Relaxed structures: Fm-3m Au(100) on Fm-3m ThP(100)

2 cells of Au(100) on 1 of ThP(100), with [010] along [011]; the film is strained by +0.7% and +0.7% in the plane and −1.2% along its normal. The learned potential PET-MAD placed the film on the substrate, for up to three pairs of terminations. DFT then relaxed up to 6 Å on each side of the interface, with the rest of the substrate held and the rest of the film rigid, and the same atoms of each slab alone.

The interface (Au12P4Th4), relaxed in r2SCAN+rVV10:
20
Lattice="4.1397 0 0 0 4.1397 0 0 0 34.56" pbc="T T F"
P 0.01 4.136 6.523
Th 2.078 2.066 6.728
Th 0.003 0.001 9.516
P 2.072 2.07 9.505
Th 2.071 2.076 12.379
P 0.002 0.007 12.52
P 2.073 2.084 15.192
Th 0.002 0.016 15.515
Au 2.068 0.052 17.98
Au 4.137 2.117 17.982
Au 4.138 0.049 20.043
Au 2.068 2.121 20.057
Au 2.068 0.05 22.054
Au 4.138 2.119 22.054
Au 4.138 0.05 24.059
Au 2.068 2.119 24.059
Au 2.063 0.043 26.099
Au 4.133 2.113 26.099
Au 4.133 0.043 28.108
Au 2.063 2.113 28.108

The strained slab of Fm-3m Au(100) alone (Au12), relaxed in r2SCAN+rVV10:
12
Lattice="4.1397 0 0 0 4.1397 0 0 0 24" pbc="T T F"
Au 2.07 0.062 6.981
Au 4.139 2.132 6.981
Au 4.139 0.061 8.987
Au 2.069 2.131 8.987
Au 2.07 0.059 10.998
Au 0 2.13 10.998
Au 0.001 0.057 13.014
Au 2.071 2.127 13.014
Au 2.066 0.05 15.054
Au 4.136 2.12 15.054
Au 4.136 0.051 17.063
Au 2.067 2.12 17.063
